Relaxed surfaces of GdCoGa5 (P4/mmm)

Miller indices refer to the conventional cell with roughly a = 4.2 Å, c = 6.8 Å. A slab's termination, or an adsorbate's site, needn't be the most stable one. Unless it was free, the lattice is the bulk crystal's, which may come from another functional.

A (001) slab (4 Co, 20 Ga and 4 Gd atoms), relaxed in r2SCAN with the first 10 atoms held:
28
Lattice="4.202 0 0 0 8.3979 0 0 0 26.8275" pbc="T T F"
Co 0 0 11.083
Co 0 4.199 11.083
Ga 2.101 0 12.352
Ga 0 2.099 12.351
Ga 2.101 4.199 12.352
Ga 0 6.298 12.351
Gd 0 0 14.475
Ga 2.101 2.099 14.475
Gd 0 4.199 14.475
Ga 2.101 6.298 14.475
Gd 0 0 7.711
Gd 0 4.199 7.711
Ga 2.101 2.099 7.934
Ga 2.101 6.298 7.934
Ga 2.101 0 9.805
Ga 0 2.099 9.806
Ga 2.101 4.199 9.805
Ga 0 6.298 9.806
Ga 2.101 0 16.615
Ga 0 2.099 16.607
Ga 2.101 4.199 16.615
Ga 0 6.298 16.607
Co 0 0 17.953
Co 0 4.199 17.953
Ga 2.101 0 19.179
Ga 0 2.099 19.163
Ga 2.101 4.199 19.179
Ga 0 6.298 19.163

A (112) slab (10 Co, 50 Ga and 10 Gd atoms), relaxed in r2SCAN:
70
Lattice="10.801 0 0 -4.2622 9.9194 0 0 0 24.8822" pbc="T T F"
Ga 4.411 2.598 7.613
Ga 5.931 4.843 7.619
Ga -3.121 7.558 7.613
Ga -1.601 9.803 7.619
Gd 7.518 2.161 7.938
Ga -1.349 4.445 7.903
Gd -0.013 7.12 7.938
Ga 1.92 9.405 7.903
Ga -0.314 1.911 8.108
Co 2.139 2.149 8.116
Ga 1.396 4.49 8.093
Ga 2.955 6.87 8.108
Co 5.409 7.109 8.116
Ga 4.665 9.45 8.093
Ga 1.234 0.946 9.947
Ga 4.504 5.905 9.947
Ga 2.878 3.446 9.959
Ga 6.147 8.405 9.959
Gd 4.283 0.735 10.124
Gd 7.552 5.694 10.124
Ga 5.931 3.206 10.192
Ga -1.6 8.166 10.192
Co 9.663 0.747 10.322
Co 2.131 5.706 10.322
Ga 7.257 0.495 10.411
Ga 8.94 3.055 10.412
Ga -0.275 5.455 10.411
Ga 1.408 8.015 10.412
Ga -0.368 2.011 12.224
Ga 1.271 4.5 12.226
Ga 2.902 6.97 12.224
Ga 4.54 9.46 12.226
Ga 2.628 1.82 12.441
Co -1.138 4.3 12.441
Gd 4.262 4.3 12.441
Ga 5.897 6.78 12.441
Gd -3.269 9.26 12.441
Co 2.131 9.26 12.441
Ga 5.623 1.63 12.658
Ga 7.254 4.1 12.656
Ga -1.909 6.589 12.658
Ga -0.278 9.06 12.656
Ga 7.116 0.586 14.47
Ga 8.8 3.146 14.471
Ga -0.415 5.545 14.47
Ga 1.268 8.105 14.471
Co 6.393 2.894 14.56
Co -1.138 7.854 14.56
Ga 10.125 0.434 14.69
Ga 2.593 5.394 14.69
Gd 0.972 2.906 14.758
Gd 4.242 7.865 14.758
Ga 2.378 0.195 14.924
Ga 4.021 2.695 14.935
Ga 5.647 5.154 14.924
Ga 7.29 7.654 14.935
Co 3.116 1.491 16.766
Ga 5.569 1.73 16.774
Ga 7.129 4.11 16.789
Co 6.385 6.451 16.766
Ga -1.963 6.69 16.774
Ga -0.403 9.07 16.789
Gd 8.538 1.48 16.944
Gd 1.006 6.44 16.944
Ga -0.927 4.155 16.979
Ga 2.342 9.115 16.979
Ga 0.844 1.042 17.269
Ga 2.594 3.757 17.263
Ga 4.114 6.002 17.269
Ga 5.863 8.717 17.263

A (113) slab (12 Co, 60 Ga and 12 Gd atoms), relaxed in r2SCAN with the first 28 atoms held:
84
Lattice="11.5852 0 0 -3.0393 11.4853 0 0 0 25.3873" pbc="T T F"
Ga 9.023 0.855 11.289
Ga 8.264 3.726 11.29
Ga 7.503 6.597 11.289
Ga 6.744 9.469 11.29
Co 10.528 2.791 11.399
Co 9.009 8.533 11.399
Ga 1.208 1.855 11.509
Ga 0.449 4.726 11.51
Ga -0.312 7.597 11.509
Ga -1.071 10.469 11.51
Gd 3.974 1.052 12.299
Ga 3.214 3.923 12.299
Gd 2.454 6.794 12.299
Ga 1.694 9.666 12.299
Ga 6.739 0.248 13.089
Ga 5.979 3.119 13.088
Ga 5.22 5.991 13.089
Ga 4.459 8.862 13.088
Co 7.485 5.055 13.199
Co 5.965 10.798 13.199
Ga 10.51 1.248 13.309
Ga 9.75 4.119 13.308
Ga 8.99 6.991 13.309
Ga 8.23 9.862 13.308
Ga 1.69 0.445 14.099
Gd 0.93 3.316 14.099
Ga 0.17 6.188 14.099
Gd -0.59 9.059 14.099
Ga 6.271 0.19 7.696
Ga 5.538 2.93 7.705
Ga 4.751 5.933 7.696
Ga 4.019 8.672 7.705
Ga 2.026 2.143 7.852
Ga 1.295 4.871 7.856
Ga 0.506 7.886 7.852
Ga -0.224 10.614 7.856
Co 3.464 3.99 8.021
Co 1.945 9.732 8.021
Gd 8.488 2.252 8.682
Gd 6.969 7.994 8.682
Ga 8.082 5.218 8.76
Ga 6.563 10.961 8.76
Ga -0.278 1.495 9.338
Ga -1.022 4.304 9.343
Ga -1.797 7.238 9.338
Ga -2.542 10.047 9.343
Co 1.979 0.524 9.614
Co 0.459 6.266 9.614
Ga 3.54 2.457 9.832
Ga 2.776 5.369 9.826
Ga 2.021 8.2 9.832
Ga 1.256 11.111 9.826
Gd 5.554 4.543 10.441
Gd 4.034 10.286 10.441
Ga 6.286 1.666 10.528
Ga 4.766 7.409 10.528
Co 5.975 1.581 14.944
Ga 3.742 2.496 14.888
Ga 2.963 5.423 14.892
Co 4.456 7.323 14.944
Ga 2.222 8.238 14.888
Ga 1.443 11.166 14.892
Ga 8.198 0.584 15.161
Ga 7.412 3.548 15.16
Ga 6.678 6.327 15.161
Ga 5.893 9.291 15.16
Ga 10.173 2.696 15.849
Ga 8.654 8.438 15.849
Gd 9.453 5.577 15.973
Gd 7.933 11.32 15.973
Co 2.886 3.832 16.639
Co 1.367 9.574 16.639
Ga 1.6 1.846 16.79
Ga 0.77 4.905 16.784
Ga 0.08 7.589 16.79
Ga -0.75 10.648 16.784
Ga 5.91 0.017 16.995
Ga 5.14 2.901 17.01
Ga 4.39 5.76 16.995
Ga 3.621 8.643 17.01
Ga 6.845 4.884 17.626
Ga 5.325 10.627 17.626
Gd 7.902 2.091 17.663
Gd 6.383 7.833 17.663

A (100) slab (4 Co, 20 Ga and 4 Gd atoms, net moment 0.8 μB), relaxed in r2SCAN with the first 14 atoms held:
28
Lattice="4.202 0 0 0 6.785 0 0 0 30.0762" pbc="T T F"
Ga 2.101 0 11.889
Ga 0 2.124 11.889
Ga 0 4.661 11.889
Gd 0 0 13.988
Ga 2.101 2.123 13.988
Co 0 3.393 13.988
Ga 2.101 4.662 13.988
Ga 2.101 0 16.088
Ga 0 2.124 16.088
Ga 0 4.661 16.088
Gd 0 0 18.187
Ga 2.101 2.123 18.187
Co 0 3.393 18.187
Ga 2.101 4.662 18.187
Ga 2.101 0 7.574
Ga 0 2.102 7.651
Ga 0 4.683 7.651
Ga 2.101 2.119 9.74
Ga 2.101 4.666 9.74
Gd 0 0 9.809
Co 0 3.393 9.821
Ga 0 2.102 20.28
Ga 0 4.683 20.28
Ga 2.101 0 20.353
Co 0 3.393 22.242
Ga 2.101 2.148 22.449
Ga 2.101 4.637 22.449
Gd 0 0 22.46

A (102) slab (8 Co, 40 Ga and 8 Gd atoms), relaxed in r2SCAN:
56
Lattice="8.4039 0 0 0 10.7963 0 0 0 25.9354" pbc="T T F"
Ga 2.101 9.41 7.874
Ga 2.101 1.219 8.366
Ga 6.303 1.24 8.407
Ga 4.204 4.502 8.61
Ga 8.402 4.502 8.61
Gd 0.066 7.528 8.929
Gd 4.136 7.528 8.929
Ga 0.004 10.526 9.132
Ga 4.198 10.526 9.132
Co 4.222 2.199 9.169
Co 8.384 2.199 9.169
Ga 2.101 3.111 9.986
Ga 6.303 3.157 10.021
Ga 2.101 5.906 10.324
Ga 6.303 5.985 10.315
Ga 6.303 8.936 10.433
Ga 2.101 8.886 10.585
Ga 0.009 1.26 11.299
Ga 4.193 1.26 11.299
Co 4.21 9.628 11.629
Co 8.396 9.628 11.629
Gd 0.005 4.295 11.739
Gd 4.197 4.295 11.739
Ga 4.211 7.246 11.946
Ga 8.395 7.246 11.946
Ga 6.303 10.327 12.608
Ga 2.101 10.375 12.619
Ga 6.303 2.632 12.95
Ga 2.101 2.63 12.985
Ga 2.101 5.73 13.328
Ga 6.303 5.684 13.316
Ga 0.01 8.812 13.99
Ga 4.192 8.812 13.99
Gd 4.207 0.967 14.196
Gd 8.398 0.967 14.196
Co 0.008 6.43 14.307
Co 4.194 6.43 14.307
Ga 4.211 4.001 14.636
Ga 8.395 4.001 14.636
Ga 6.303 7.173 15.35
Ga 2.101 7.124 15.502
Ga 2.101 10.073 15.622
Ga 6.303 10.153 15.612
Ga 2.101 2.105 15.915
Ga 6.303 2.151 15.949
Co 0.02 3.063 16.766
Co 4.182 3.063 16.766
Ga 4.207 5.533 16.801
Ga 8.399 5.533 16.801
Gd 4.268 8.531 17.007
Gd 8.337 8.531 17.007
Ga 0.002 0.76 17.325
Ga 4.2 0.76 17.325
Ga 2.101 4.022 17.527
Ga 6.303 4.043 17.57
Ga 6.303 6.648 18.062

A (103) slab (12 Co, 60 Ga and 12 Gd atoms), relaxed in r2SCAN with the first 40 atoms held:
84
Lattice="8.3979 0 0 0 14.3159 0 0 0 28.4462" pbc="T T F"
Co 0 2.092 11.673
Co 4.199 2.092 11.673
Ga 2.099 9.25 11.673
Ga 6.298 9.25 11.673
Ga 0 13.956 11.796
Ga 4.199 13.956 11.796
Ga 2.099 6.393 12.547
Ga 6.298 6.393 12.547
Gd 0 11.1 12.669
Gd 4.199 11.1 12.669
Ga 2.099 1.491 12.79
Ga 6.298 1.491 12.79
Ga 0 8.244 13.542
Ga 4.199 8.244 13.542
Co 0 5.792 13.665
Co 4.199 5.792 13.665
Ga 2.099 12.95 13.665
Ga 6.298 12.95 13.665
Ga 0 3.34 13.787
Ga 4.199 3.34 13.787
Ga 2.099 10.093 14.539
Ga 6.298 10.093 14.539
Gd 0 0.484 14.66
Gd 4.199 0.484 14.66
Ga 2.099 5.191 14.782
Ga 6.298 5.191 14.782
Ga 0 11.944 15.534
Ga 4.199 11.944 15.534
Ga 2.099 2.334 15.656
Ga 6.298 2.334 15.656
Co 0 9.492 15.656
Co 4.199 9.492 15.656
Ga 0 7.04 15.779
Ga 4.199 7.04 15.779
Ga 2.099 13.794 16.531
Ga 6.298 13.794 16.531
Gd 0 4.184 16.652
Gd 4.199 4.184 16.652
Ga 2.099 8.891 16.773
Ga 6.298 8.891 16.773
Ga 2.099 1.697 7.93
Gd 0.075 3.69 8.739
Gd 4.124 3.69 8.739
Ga 2.099 13.529 8.82
Ga 6.298 13.544 8.894
Ga 0.008 0.805 9.391
Ga 4.19 0.805 9.391
Ga 4.207 10.327 9.646
Ga 8.39 10.327 9.646
Co 4.219 12.692 9.829
Co 8.378 12.692 9.829
Ga 6.298 5.362 9.879
Ga 2.1 5.419 9.965
Ga 6.298 2.629 10.465
Ga 2.099 2.678 10.565
Gd 4.207 7.391 10.595
Gd 8.39 7.391 10.595
Ga 2.1 11.961 10.749
Ga 6.298 11.926 10.798
Ga 4.214 4.546 11.544
Ga 8.383 4.546 11.544
Ga 0.151 1.317 17.501
Ga 4.048 1.317 17.501
Co 0.032 13.205 17.622
Co 4.167 13.205 17.622
Ga 6.298 6.003 17.701
Ga 2.1 6.106 17.651
Ga 4.217 10.749 17.894
Ga 8.38 10.749 17.894
Ga 6.298 3.168 18.389
Ga 2.099 3.3 18.458
Ga 2.099 12.302 18.541
Gd 4.259 7.856 18.688
Gd 8.338 7.856 18.687
Ga 6.298 12.421 18.759
Ga 6.298 9.923 19.415
Ga 4.815 0.125 19.622
Ga 7.783 0.125 19.622
Co 0.002 2.481 19.585
Co 4.197 2.481 19.585
Ga 4.226 4.87 19.733
Ga 8.371 4.87 19.733
Ga 2.1 1.981 20.541
Ga 6.298 2.156 20.675
